Relaxed structures from a DFT study of N on O's site in amorphous InGaZnO4 of low density (5.24 g/cm³)

They can include metastable forms and reference structures, such as a clean host or a free molecule. Learned potentials proposed many of the starting structures, and made any amorphous part.

A periodic cell (Ga24In24NO95Zn24, charge +1), relaxed in r2SCAN:
168
Lattice="13.4954 0 0 0 13.4954 0 0 0 13.4954" pbc="T T T"
O 7.538 8.387 0.049
Zn 11.745 1.727 0.07
Ga 5.538 4.352 0.059
O 9.88 9.537 0.13
O 9.779 1.51 0.155
O 4.687 11.035 0.167
O 4.53 0.968 0.331
In 8.965 13.083 0.253
Ga 5.966 7.67 0.391
O 1.976 12.607 0.414
O 2.515 6.341 0.607
O 12.776 10.352 0.611
O 13.026 0.282 0.651
O 2.01 9.567 0.726
Zn 8.5 2.725 0.803
Ga 0.73 5.957 0.76
O 5.927 5.902 0.931
O 10.707 12.276 1.017
Zn 2.363 3.033 1.112
O 0.784 4.143 1.098
Ga 11.043 10.493 1.112
O 4.104 3.851 1.211
Zn 3.023 11.109 1.212
In 5.878 12.387 1.16
Zn 8.883 8.324 1.358
O 4.584 8.063 1.593
Zn 0.379 9.114 1.577
Zn 1.113 0.143 1.846
O 7.897 12.294 1.838
O 13.405 7.128 1.896
In 4.029 5.966 1.975
O 11.844 2.125 2.088
In 11.67 0.014 2.36
In 4.533 1.836 2.378
Zn 13.13 3.498 2.433
O 10.255 7.546 2.448
O 2.244 1.61 2.558
O 8.81 3.214 2.618
Zn 11.663 6.379 2.681
O 5.182 13.454 2.846
O 6.06 10.79 2.891
O 5.984 3.157 3.042
O 11.52 4.514 2.996
O 11.171 10.27 3.015
Zn 4.808 9.283 3.055
O 8.442 9.312 3.115
Ga 10.479 2.733 3.25
Ga 7.892 11.041 3.185
O 13.335 12.595 3.205
O 3.386 10.798 3.255
O 10.106 0.807 3.472
O 0.375 9.578 3.54
Ga 10.121 8.867 3.709
Ga 7.564 2.872 3.909
O 3.858 5.531 3.901
Ga 12.73 10.966 3.851
Zn 0.495 7.538 3.953
O 2.3 7.894 4.223
In 4.881 11.966 4.228
O 0.346 3.501 4.274
Zn 2.15 9.841 4.416
O 8.884 11.811 4.548
In 1.872 2.253 4.568
O 12.484 6.593 4.624
Ga 8.959 0.145 4.722
O 3.931 2.458 4.676
In 5.121 4.189 4.78
O 5.085 8.45 4.864
O 7.674 1.41 5.054
O 10.513 3.099 5.078
In 12.131 4.439 5.053
O 7.136 4.027 5.342
In 3.663 6.99 5.449
O 10.303 8.424 5.472
O 6.306 11.04 5.62
O 12.227 11.141 5.609
Zn 10.37 11.589 5.917
Ga 6.193 9.258 6.034
O 4.342 12.912 6.011
Zn 4.197 1.344 6.248
O 2.092 1.052 6.26
O 2.073 10.64 6.264
O 9.907 13.493 6.351
O 4.589 5.374 6.457
In 11.792 7.278 6.52
Zn 10.501 1.875 6.601
Zn 2.519 12.56 6.812
O 7.522 8.331 6.916
In 7.309 2.791 6.979
O 11.978 5.236 6.987
O 13.365 8.488 7.039
Ga 9.265 8.802 6.961
O 12.274 2.28 7.146
O 2.875 7.787 7.23
In 0.066 10.681 7.168
O 9.697 10.514 7.422
In 5.715 11.903 7.423
O 5.426 2.008 7.545
In 0.58 1.342 7.708
O 1.015 3.481 7.819
O 5.434 9.644 7.79
In 3.349 9.755 7.841
O 0.855 12.671 7.885
Zn 8.834 0 8.022
O 8.947 2.061 7.975
Ga 12.726 3.893 7.971
Ga 1.237 7.795 8.047
O 10.269 7.668 8.065
Ga 5.035 5.236 8.21
O 6.773 4.468 8.39
O 3.774 11.822 8.387
O 6.982 13.128 8.389
Zn 6.527 8.152 8.701
O 12.428 10.993 8.863
Zn 1.914 4.599 9.037
O 0.878 6.312 9.033
O 1.589 9.434 8.977
Ga 10.616 10.918 8.992
O 3.816 4.256 9.144
O 5.153 6.826 9.119
O 10.065 12.634 9.232
In 5.711 1.133 9.399
Ga 7.812 5.387 9.545
O 13.435 1.131 9.682
O 12.204 3.869 9.727
Ga 10.346 7.958 9.889
In 0.148 12.515 9.942
Zn 8.925 2.433 9.979
O 9.186 4.407 10.141
N 7.521 7.131 10.167
Ga 3.725 12.093 10.243
Zn 10.904 5.115 10.322
O 10.146 9.718 10.328
Ga 12.202 2.163 10.529
O 11.652 6.848 10.546
O 7.259 1.713 10.626
O 10.486 1.524 10.681
O 5.309 12.948 10.663
O 2.344 13.167 10.747
Ga 1.814 9.741 10.819
O 3.599 10.326 10.84
Ga 3.754 3.784 10.936
O 8.758 7.536 10.88
Ga 10.45 13.171 10.948
O 1.931 4.245 11.039
In 0.243 6.684 10.953
Zn 5.51 6.653 11.008
O 4.387 2.047 11.069
O 6.905 10.371 11.239
O 0.671 11.018 11.335
Zn 7.136 12.3 11.252
O 12.165 12.82 11.494
O 1.643 8.085 11.6
O 9.104 12.241 11.81
O 4.971 4.883 11.851
In 8.647 9.576 11.968
Zn 5.196 10.085 12.053
O 12.608 2.786 12.217
O 4.915 8.008 12.328
In 6.037 1.526 12.367
Ga 0.731 3.662 12.382
In 2.897 0.567 12.529
O 0.038 5.514 12.588
O 1.863 2.283 12.942
O 6.948 13.288 13.03
In 13.446 12.006 13.056
In 3.023 8.151 13.257
O 6.858 3.11 13.45

A periodic cell (Ga24In24NO95Zn24, charge +1), relaxed in HSE06:
168
Lattice="13.4954 0 0 0 13.4954 0 0 0 13.4954" pbc="T T T"
Ga 5.528 4.346 0.04
O 7.556 8.324 0.038
Zn 11.747 1.749 0.069
O 9.874 9.529 0.132
O 9.775 1.526 0.169
O 4.703 11.04 0.191
O 4.505 1.014 0.305
In 8.967 13.109 0.264
Ga 5.968 7.655 0.388
O 1.958 12.607 0.422
O 13.008 0.277 0.647
O 2.524 6.354 0.629
O 12.762 10.365 0.583
O 2.028 9.556 0.732
Zn 8.497 2.759 0.798
Ga 0.745 5.949 0.757
O 5.925 5.889 0.915
O 10.686 12.275 1.046
Zn 2.36 3.045 1.113
O 0.786 4.154 1.124
Ga 11.034 10.497 1.104
O 4.104 3.86 1.203
Zn 3.027 11.108 1.208
In 5.908 12.359 1.177
Zn 8.888 8.304 1.362
O 4.61 8.054 1.601
Zn 0.373 9.134 1.553
O 7.913 12.282 1.833
Zn 1.098 0.143 1.85
O 13.403 7.13 1.87
In 4.05 5.962 1.968
O 11.841 2.126 2.092
In 4.525 1.819 2.349
In 11.661 0.024 2.354
Zn 13.132 3.492 2.449
O 10.235 7.511 2.466
O 2.249 1.613 2.57
O 8.801 3.209 2.628
Zn 11.671 6.375 2.664
O 5.154 13.438 2.817
O 6.079 10.799 2.91
O 11.521 4.514 2.995
O 11.181 10.235 3.001
O 5.956 3.12 3.054
Zn 4.831 9.282 3.061
O 8.456 9.315 3.108
Ga 7.911 11.041 3.187
O 13.305 12.596 3.202
Ga 10.475 2.736 3.253
O 3.405 10.794 3.272
O 10.116 0.812 3.48
O 0.382 9.591 3.519
Ga 10.121 8.845 3.708
Ga 12.721 10.96 3.842
Ga 7.545 2.86 3.905
O 3.895 5.561 3.891
Zn 0.494 7.548 3.92
In 4.883 11.976 4.225
O 0.344 3.486 4.293
O 2.288 7.893 4.257
Zn 2.15 9.84 4.415
O 8.888 11.816 4.548
In 1.874 2.253 4.575
O 12.493 6.597 4.621
Ga 8.967 0.148 4.722
O 3.91 2.483 4.714
In 5.106 4.191 4.774
O 5.094 8.448 4.872
O 7.681 1.405 5.045
In 12.136 4.451 5.038
O 10.538 3.105 5.075
O 7.11 4.007 5.336
In 3.67 7.001 5.449
O 10.306 8.406 5.471
O 6.283 11.051 5.625
O 12.228 11.131 5.6
Zn 10.372 11.593 5.929
Ga 6.187 9.273 6.039
O 4.323 12.914 6
O 9.909 -0.001 6.348
O 2.066 1.055 6.262
Zn 4.185 1.35 6.266
O 2.047 10.64 6.275
O 4.593 5.389 6.442
In 11.804 7.275 6.512
Zn 10.498 1.882 6.598
Zn 2.498 12.561 6.81
O 7.526 8.361 6.918
In 7.295 2.791 6.976
O 12.001 5.237 6.966
Ga 9.277 8.789 6.96
O 13.35 8.486 7.081
O 12.267 2.263 7.172
O 2.865 7.799 7.224
In 0.047 10.683 7.164
O 9.722 10.492 7.425
In 5.688 11.911 7.412
O 5.437 1.993 7.557
In 0.572 1.345 7.714
O 1 3.477 7.833
O 5.413 9.652 7.78
In 3.336 9.762 7.828
O 0.833 12.675 7.886
O 8.927 2.065 7.964
Ga 12.715 3.886 7.962
Zn 8.83 13.492 8.017
O 10.279 7.657 8.063
Ga 1.243 7.801 8.063
Ga 5.036 5.245 8.192
O 6.97 13.124 8.344
O 6.774 4.478 8.373
O 3.768 11.819 8.388
Zn 6.525 8.146 8.686
O 12.42 10.995 8.858
Zn 1.902 4.6 9.047
O 1.613 9.428 8.996
Ga 10.61 10.908 9.005
O 3.814 4.274 9.12
O 0.891 6.337 9.076
O 5.161 6.824 9.111
O 10.044 12.615 9.241
In 5.748 1.117 9.398
Ga 7.81 5.384 9.532
O 13.44 1.125 9.683
O 12.187 3.865 9.712
Ga 10.346 7.95 9.882
In 0.13 12.514 9.93
Zn 8.929 2.439 9.976
O 9.178 4.414 10.146
N 7.531 7.124 10.153
Ga 3.74 12.106 10.244
O 10.14 9.702 10.336
Zn 10.906 5.101 10.352
Ga 12.207 2.165 10.516
O 7.278 1.686 10.633
O 11.641 6.849 10.574
O 5.339 12.932 10.641
O 10.497 1.526 10.666
O 8.744 7.527 10.849
Ga 1.823 9.763 10.829
O 2.376 13.182 10.769
Ga 3.786 3.77 10.896
O 3.6 10.35 10.865
Ga 10.448 13.183 10.942
O 4.438 2.051 11.032
O 1.962 4.185 11.026
In 0.223 6.732 10.97
Zn 5.507 6.658 11.001
O 6.928 10.373 11.3
O 0.686 11.052 11.328
Zn 7.153 12.3 11.289
O 12.161 12.812 11.479
O 1.621 8.117 11.625
O 4.974 4.88 11.833
O 9.109 12.298 11.832
In 8.641 9.517 11.98
Zn 5.194 10.092 12.066
O 12.613 2.797 12.201
O 4.906 8.007 12.339
In 6.038 1.523 12.36
Ga 0.748 3.649 12.353
In 2.874 0.564 12.552
O 0.096 5.51 12.569
O 1.836 2.268 12.966
In 13.432 12.019 13.044
O 6.938 13.304 13.064
In 3.022 8.143 13.262
O 6.85 3.11 13.435

A periodic cell (Ga24In24NO95Zn24, net moment 1 μB), relaxed in r2SCAN:
168
Lattice="13.4954 0 0 0 13.4954 0 0 0 13.4954" pbc="T T T"
Zn 11.761 1.703 0.102
O 9.976 9.572 0.06
O 9.786 1.569 0.185
O 4.692 11.087 0.159
O 4.515 0.976 0.347
Ga 6.02 7.763 0.276
In 8.929 13.186 0.323
O 1.982 12.583 0.419
O 12.812 10.379 0.62
O 13.009 0.224 0.658
Ga 0.742 5.943 0.721
O 6.08 5.955 0.73
O 2.53 6.302 0.682
O 2.011 9.559 0.689
Zn 8.507 2.813 0.817
O 0.633 4.111 0.984
Ga 11.081 10.531 1.103
O 10.627 12.286 1.084
Zn 2.177 2.932 1.203
Zn 8.91 8.345 1.206
Zn 3.042 11.078 1.219
In 5.819 12.488 1.156
O 4.65 8.037 1.514
Zn 0.392 9.101 1.563
O 3.772 3.72 1.742
In 4.235 5.734 1.799
Zn 1.088 0.029 1.903
O 13.402 7.111 1.863
O 7.826 12.434 1.9
O 11.868 2.085 2.124
O 10.233 7.524 2.329
Zn 13.115 3.502 2.446
In 11.681 13.474 2.394
In 4.474 1.886 2.463
Zn 11.643 6.36 2.627
O 2.114 1.488 2.652
O 8.813 3.166 2.654
O 8.47 9.367 2.949
O 6.057 10.804 2.885
O 5.053 13.465 2.861
O 11.483 4.496 2.982
Zn 4.837 9.253 2.982
O 11.226 10.233 2.977
O 6.043 3.094 3.103
Ga 7.887 11.079 3.149
O 3.384 10.759 3.241
O 13.333 12.536 3.229
Ga 10.484 2.692 3.265
O 10.144 0.777 3.532
O 0.423 9.53 3.528
Ga 10.11 8.858 3.587
O 4.447 5.857 3.807
Zn 0.531 7.476 3.889
Ga 12.763 10.895 3.862
Ga 7.596 2.802 3.986
In 4.859 11.951 4.23
O 0.359 3.552 4.267
O 2.294 7.819 4.314
Zn 2.198 9.77 4.442
O 12.486 6.565 4.546
O 8.953 11.766 4.508
In 1.833 2.233 4.601
Ga 8.961 0.096 4.746
O 3.887 2.545 4.737
In 5.182 4.225 4.754
O 5.02 8.656 4.891
In 12.11 4.433 5.037
O 7.675 1.33 5.089
O 10.501 3.087 5.092
O 10.358 8.441 5.332
O 7.181 3.986 5.405
In 3.796 7.022 5.435
O 12.264 11.094 5.617
O 6.371 11.164 5.611
Zn 10.425 11.59 5.911
Ga 6.238 9.379 6
O 4.344 12.943 6.013
Zn 4.214 1.378 6.246
O 2.075 1.031 6.287
O 2.127 10.623 6.269
In 11.884 7.306 6.418
O 9.904 13.46 6.391
O 4.622 5.364 6.484
Zn 10.469 1.861 6.617
O 7.582 8.354 6.723
Ga 9.327 8.828 6.808
Zn 2.524 12.547 6.808
O 13.489 8.474 6.936
O 12.024 5.251 6.957
O 12.266 2.261 7.123
In 7.303 2.903 7.131
In 0.106 10.638 7.182
O 2.986 7.765 7.269
O 9.653 10.533 7.373
In 5.725 11.956 7.433
O 5.418 2.026 7.588
In 0.561 1.317 7.72
O 1.015 3.46 7.806
O 5.533 9.7 7.777
Ga 12.724 3.881 7.94
O 10.477 7.842 7.892
In 3.432 9.744 7.851
O 0.842 12.626 7.89
O 8.935 2.026 8.018
Ga 1.312 7.784 8.009
Zn 8.812 13.467 8.054
Ga 5.089 5.298 8.247
O 3.771 11.835 8.385
O 6.788 4.505 8.541
O 6.966 13.112 8.514
Zn 6.758 8.108 8.568
O 12.378 10.928 8.845
Zn 1.878 4.629 9.008
O 0.837 6.345 9.017
O 1.623 9.424 8.954
Ga 10.562 10.821 8.971
O 5.325 6.936 9.101
O 3.791 4.469 9.239
O 9.979 12.52 9.295
In 5.651 1.166 9.444
N 8.337 7.22 9.484
O 13.369 1.069 9.664
O 12.192 3.829 9.694
Ga 10.148 7.845 9.717
Ga 7.805 5.394 9.848
In 0.114 12.457 9.927
Zn 8.893 2.372 10.052
O 9.199 4.281 10.243
Ga 3.651 12.114 10.234
Zn 10.88 5.042 10.325
O 9.985 9.598 10.291
Ga 12.172 2.139 10.516
O 11.495 6.832 10.508
O 10.478 1.441 10.687
O 7.254 1.555 10.692
O 5.176 13.02 10.713
Ga 1.84 9.692 10.81
O 3.595 10.342 10.808
O 2.268 13.174 10.774
In 0.123 6.749 10.912
Ga 3.611 3.805 10.991
O 1.779 4.133 10.962
Zn 5.147 6.631 10.971
Ga 10.463 13.107 10.965
O 4.394 2.131 11.059
O 6.897 10.556 11.227
Zn 7.067 12.502 11.204
O 0.674 10.96 11.306
O 6.965 5.824 11.426
O 12.163 12.725 11.499
O 1.643 8.04 11.59
O 9.114 12.231 11.908
O 4.528 4.99 12.047
In 8.707 10.019 12.009
Zn 5.196 10.157 12.024
O 12.555 2.761 12.209
O 4.873 8.099 12.269
In 5.98 1.633 12.44
Ga 0.664 3.654 12.392
O 0.02 5.563 12.541
In 2.882 0.565 12.553
Ga 6.245 4.83 12.79
O 1.842 2.283 12.949
In 0.019 11.985 13.032
O 6.944 13.383 13.045
O 6.973 3.249 13.3
In 3.035 8.092 13.307
O 7.572 8.546 13.393

A periodic cell (Ga24In24NO95Zn24, net moment 1 μB), relaxed in HSE06:
168
Lattice="13.4954 0 0 0 13.4954 0 0 0 13.4954" pbc="T T T"
Zn 11.758 1.718 0.095
O 9.972 9.572 0.061
O 9.779 1.567 0.193
O 4.704 11.105 0.179
O 4.51 0.986 0.324
Ga 6.022 7.748 0.282
In 8.935 13.189 0.325
O 1.957 12.573 0.432
O 12.799 10.384 0.595
O 12.988 0.218 0.653
Ga 0.759 5.932 0.714
O 6.062 5.94 0.727
O 2.543 6.304 0.699
O 2.031 9.544 0.71
Zn 8.506 2.829 0.813
O 0.637 4.111 0.986
Ga 11.076 10.531 1.105
O 10.612 12.279 1.113
Zn 2.181 2.931 1.207
Zn 8.912 8.333 1.202
Zn 3.047 11.076 1.223
In 5.835 12.493 1.159
O 4.668 8.031 1.525
Zn 0.387 9.115 1.545
O 3.782 3.711 1.733
In 4.241 5.722 1.807
O 13.41 7.106 1.842
Zn 1.067 0.028 1.911
O 7.831 12.423 1.882
O 11.862 2.09 2.118
O 10.216 7.499 2.339
Zn 13.118 3.496 2.45
In 11.671 13.487 2.386
In 4.482 1.891 2.451
Zn 11.651 6.362 2.613
O 2.106 1.488 2.662
O 8.811 3.169 2.657
O 5.047 13.472 2.842
O 8.478 9.37 2.942
O 6.068 10.819 2.897
O 11.493 4.5 2.977
Zn 4.86 9.258 2.989
O 11.232 10.199 2.969
O 6.031 3.094 3.119
Ga 7.896 11.079 3.14
O 13.3 12.535 3.222
Ga 10.484 2.7 3.264
O 3.402 10.764 3.262
O 10.157 0.787 3.536
O 0.425 9.543 3.513
Ga 10.103 8.837 3.585
O 4.403 5.832 3.811
Zn 0.535 7.485 3.862
Ga 12.751 10.891 3.854
Ga 7.59 2.805 3.985
In 4.866 11.969 4.221
O 0.363 3.541 4.274
O 2.283 7.825 4.345
Zn 2.195 9.775 4.439
O 12.495 6.573 4.546
O 8.949 11.775 4.498
In 1.84 2.235 4.601
Ga 8.964 0.102 4.732
O 3.88 2.559 4.753
In 5.175 4.227 4.759
O 5.046 8.621 4.886
In 12.124 4.446 5.018
O 7.676 1.325 5.057
O 10.529 3.099 5.083
O 10.352 8.417 5.329
O 7.166 3.977 5.41
In 3.792 7.024 5.434
O 12.26 11.09 5.607
O 6.34 11.161 5.611
Zn 10.416 11.596 5.911
Ga 6.227 9.38 6.002
O 4.327 12.946 6.002
O 2.053 1.042 6.285
Zn 4.214 1.384 6.257
O 2.098 10.625 6.279
In 11.892 7.302 6.415
O 9.897 13.465 6.38
O 4.641 5.388 6.478
Zn 10.466 1.868 6.604
O 7.583 8.381 6.736
Ga 9.337 8.811 6.809
Zn 2.506 12.552 6.805
O 12.047 5.249 6.935
O 13.467 8.477 6.983
O 12.26 2.244 7.137
In 7.292 2.932 7.147
In 0.084 10.645 7.175
O 2.971 7.776 7.261
O 9.681 10.511 7.369
In 5.693 11.952 7.419
O 5.427 2.035 7.596
In 0.553 1.32 7.721
O 0.997 3.457 7.821
O 5.499 9.709 7.759
In 3.408 9.752 7.837
Ga 12.708 3.87 7.93
O 10.482 7.818 7.888
O 0.823 12.63 7.889
O 8.917 2.038 8.006
Ga 1.312 7.791 8.029
Zn 8.801 13.471 8.039
Ga 5.088 5.314 8.243
O 3.758 11.831 8.384
O 6.946 13.118 8.445
O 6.79 4.527 8.542
Zn 6.758 8.102 8.56
O 12.373 10.939 8.84
Zn 1.859 4.626 9.026
O 1.645 9.417 8.979
Ga 10.56 10.82 8.973
O 0.848 6.368 9.061
O 5.334 6.939 9.109
O 3.784 4.49 9.219
O 9.95 12.506 9.301
In 5.685 1.153 9.432
N 8.353 7.214 9.488
O 13.372 1.062 9.661
O 12.166 3.816 9.676
Ga 10.163 7.843 9.711
Ga 7.806 5.396 9.861
In 0.106 12.458 9.918
Zn 8.903 2.371 10.051
Ga 3.663 12.126 10.234
O 9.195 4.284 10.257
O 9.987 9.592 10.29
Zn 10.885 5.034 10.352
Ga 12.177 2.135 10.507
O 11.496 6.835 10.529
O 10.489 1.432 10.682
O 7.279 1.51 10.688
O 5.203 13.013 10.681
Ga 1.85 9.711 10.826
O 3.595 10.367 10.839
O 2.299 13.188 10.798
In 0.115 6.789 10.934
O 4.46 2.152 11.018
Ga 3.643 3.797 10.954
O 1.808 4.072 10.959
Zn 5.155 6.636 10.981
Ga 10.458 13.102 10.958
Zn 7.075 12.506 11.232
O 6.913 10.56 11.265
O 0.688 10.992 11.302
O 6.968 5.82 11.436
O 12.158 12.713 11.483
O 1.618 8.075 11.625
O 9.128 12.229 11.927
O 4.535 4.983 12.026
In 8.719 10.015 12.013
Zn 5.197 10.162 12.042
O 12.562 2.766 12.194
O 4.863 8.099 12.287
In 5.983 1.628 12.423
Ga 0.685 3.633 12.383
O 0.071 5.556 12.523
In 2.861 0.544 12.588
Ga 6.238 4.822 12.784
O 1.821 2.251 12.972
In 0.001 11.993 13.024
O 6.949 13.4 13.062
O 6.968 3.242 13.283
In 3.041 8.085 13.326
O 7.575 8.514 13.388

A periodic cell (Ga24In24NO95Zn24, charge -1), relaxed in r2SCAN:
168
Lattice="13.4954 0 0 0 13.4954 0 0 0 13.4954" pbc="T T T"
Zn 11.728 1.724 0.05
O 9.767 1.497 0.189
O 4.662 11.056 0.18
In 8.916 13.082 0.187
O 4.503 0.957 0.334
Ga 5.922 7.612 0.364
O 12.727 10.27 0.444
O 1.931 12.563 0.42
O 12.97 0.223 0.601
Ga 0.7 5.919 0.717
O 2.478 6.308 0.744
O 1.975 9.581 0.768
Zn 8.475 2.705 0.851
O 5.947 5.826 0.86
Ga 10.98 10.399 0.911
O 10.619 12.181 0.947
O 0.602 4.093 0.97
Zn 2.114 2.861 1.225
Zn 8.875 8.28 1.208
In 5.82 12.46 1.155
Zn 3.021 11.101 1.259
Zn 0.304 9.112 1.53
O 4.602 8.003 1.614
O 3.688 3.675 1.782
O 13.365 7.109 1.839
Zn 1.03 0.009 1.894
In 4.115 5.686 1.901
O 7.855 12.408 1.851
O 11.848 2.067 2.075
O 10.185 7.454 2.344
In 11.6 13.429 2.271
Zn 13.113 3.45 2.442
In 4.515 1.9 2.451
Zn 11.636 6.341 2.621
O 2.079 1.44 2.668
O 8.797 3.128 2.672
O 11.214 10.147 2.833
O 5.044 13.465 2.84
O 8.444 9.329 2.917
O 6.068 10.816 2.884
O 11.497 4.476 2.97
Zn 4.852 9.265 3.034
O 6.028 3.167 3.128
Ga 7.91 11.057 3.102
O 13.25 12.495 3.131
Ga 10.483 2.666 3.247
O 3.41 10.785 3.282
O 10.17 0.749 3.5
O 0.41 9.537 3.499
Ga 10.092 8.835 3.553
Ga 12.69 10.867 3.783
O 4.303 5.778 3.905
Zn 0.549 7.494 3.853
Ga 7.563 2.724 3.993
In 4.914 11.98 4.25
O 0.38 3.53 4.253
O 2.294 7.857 4.351
Zn 2.181 9.806 4.439
O 12.508 6.569 4.514
O 9.006 11.715 4.452
In 1.879 2.236 4.604
Ga 8.947 0.052 4.661
O 3.925 2.553 4.765
In 5.216 4.231 4.842
O 7.534 1.131 4.86
O 5.09 8.62 4.925
In 12.134 4.425 5.015
O 10.529 3.075 5.068
O 10.346 8.452 5.306
O 7.213 3.9 5.449
In 3.8 7.05 5.479
O 6.393 11.133 5.625
O 12.251 11.09 5.553
Zn 10.426 11.617 5.91
O 4.405 12.986 6.03
Ga 6.257 9.354 6.088
O 9.876 0.008 6.322
O 2.131 1.057 6.3
Zn 4.329 1.419 6.274
O 2.154 10.653 6.277
In 11.906 7.325 6.376
Zn 10.492 1.88 6.599
O 4.747 5.457 6.559
Ga 9.348 8.826 6.817
Zn 2.571 12.586 6.818
O 12.073 5.269 6.919
O 7.597 8.374 6.879
O 0.011 8.5 6.919
O 12.295 2.289 7.12
In 0.123 10.683 7.115
O 3.012 7.796 7.301
In 7.33 3.195 7.357
O 9.71 10.53 7.362
In 5.76 11.962 7.437
O 5.474 2.161 7.633
In 0.604 1.355 7.707
O 1.069 3.505 7.773
O 10.477 7.762 7.84
O 5.543 9.757 7.831
Ga 12.776 3.916 7.917
In 3.452 9.776 7.905
O 0.865 12.67 7.858
Zn 8.835 0.071 8.012
O 8.963 2.135 8.015
Ga 1.321 7.821 8.007
Ga 5.158 5.487 8.341
O 3.795 11.876 8.391
O 7.008 13.171 8.444
O 6.911 4.826 8.65
Zn 6.887 8.226 8.83
O 12.44 10.968 8.789
Zn 1.941 4.663 8.991
O 0.893 6.371 9.017
O 1.638 9.438 8.974
Ga 10.62 10.892 8.955
O 10.118 12.64 9.144
O 3.859 4.588 9.298
O 5.353 7.089 9.257
In 5.729 1.157 9.427
O 13.431 1.116 9.657
O 12.242 3.879 9.666
Ga 10.219 7.905 9.662
In 0.128 12.486 9.89
N 8.382 7.56 10.032
Zn 8.921 2.538 10.08
Ga 7.884 5.693 10.11
Ga 3.729 12.129 10.248
O 9.237 4.457 10.301
Zn 10.957 5.113 10.306
O 10.16 9.668 10.254
Ga 12.208 2.184 10.476
O 11.587 6.895 10.46
O 10.497 1.546 10.626
O 7.224 1.843 10.659
O 5.319 12.963 10.67
Ga 1.852 9.728 10.824
O 3.616 10.348 10.804
O 2.336 13.174 10.769
O 1.782 4.05 10.902
In 0.161 6.801 10.904
Ga 10.452 13.198 10.865
O 4.367 2.056 11.017
Ga 3.614 3.741 10.977
Zn 5.084 6.543 11.077
O 6.865 10.339 11.233
Zn 7.132 12.257 11.243
O 0.685 11.007 11.287
O 12.15 12.78 11.428
O 6.85 5.722 11.613
O 1.64 8.092 11.636
In 8.512 9.181 11.711
O 9.057 12.399 11.713
O 4.426 4.891 12.145
Zn 5.162 10.074 12.072
O 12.553 2.787 12.184
In 5.976 1.553 12.387
Ga 0.68 3.648 12.362
O 4.801 8.033 12.363
O 0.074 5.558 12.499
In 2.854 0.541 12.576
O 1.82 2.264 12.95
Ga 6.122 4.691 12.924
In 13.431 11.976 12.996
O 6.897 13.297 13.009
O 6.873 3.121 13.435
In 2.982 8.108 13.395
O 7.508 8.251 13.424
O 9.813 9.451 13.412
